Relaxed point defects in Cd3BeSe4 (P-43m)

Each is one defect in a periodic cell, named by the atoms that it adds and removes. Nearby atoms may have rearranged, and its site needn't be the most stable one. Unless it was free, the lattice is the bulk crystal's, which may come from another functional.

One interstitial Cl atom (Be8Cd24ClSe32, net moment 1 μB), relaxed in r2SCAN+rVV10 with the lattice free:
65
Lattice="11.7696 -0.063 -0.0631 -0.0632 11.7472 0.0635 11.6432 11.7476 11.7476" pbc="T T T"
Cd 2.909 2.933 0.019
Cd 8.738 8.744 0.03
Cd 8.809 2.874 0.061
Be 5.817 5.848 0.052
Cd 2.849 8.81 0.053
Se 7.085 1.075 1.072
Se 10.608 4.581 1.086
Se 13.04 1.256 1.253
Se 13.029 7.158 1.311
Se 10.347 10.391 1.325
Se 4.511 4.542 1.401
Se 7.126 7.141 1.406
Se 4.444 10.398 1.372
Cd 5.901 2.803 2.8
Cd 8.861 5.727 2.796
Cd 11.646 2.868 2.865
Cd 14.619 5.808 2.942
Cd 11.642 8.742 2.932
Cd 14.616 11.706 2.931
Cd 8.746 11.811 2.935
Cd 5.808 8.816 3.002
Se 8.515 3.107 3.104
Se 12.93 4.528 4.525
Se 10.258 7.138 4.534
Se 13.002 10.355 4.549
Se 16.217 13.088 4.54
Se 16.148 7.232 4.556
Se 7.087 10.508 4.582
Se 10.545 12.836 4.642
Cl 6.747 4.937 4.934
Be 11.615 5.848 5.845
Be 17.523 11.739 5.845
Cd 8.798 14.546 5.788
Cd 8.671 8.817 5.86
Cd 14.573 8.791 5.906
Cd 14.555 14.692 5.869
Be 17.392 5.993 5.99
Be 11.763 11.611 5.964
Se 18.833 13.093 7.139
Se 12.91 7.18 7.177
Se 18.825 7.236 7.233
Se 10.303 10.406 7.213
Se 16.19 10.448 7.179
Se 12.966 13.061 7.219
Se 10.194 16.284 7.199
Se 16.085 16.306 7.292
Cd 20.444 11.717 8.741
Cd 11.616 8.809 8.806
Cd 17.468 8.799 8.796
Cd 14.555 11.74 8.808
Cd 11.579 14.682 8.803
Cd 17.515 14.689 8.814
Cd 20.378 17.547 8.814
Cd 14.51 17.656 8.851
Se 12.935 10.426 10.423
Se 18.826 10.369 10.366
Se 22.053 13.012 10.388
Se 16.15 13.059 10.396
Se 12.939 16.299 10.416
Se 22.009 18.9 10.404
Se 18.794 16.269 10.505
Se 16.126 18.929 10.509
Be 17.386 11.604 11.601
Be 23.384 11.678 11.675
Be 11.7 17.714 11.672
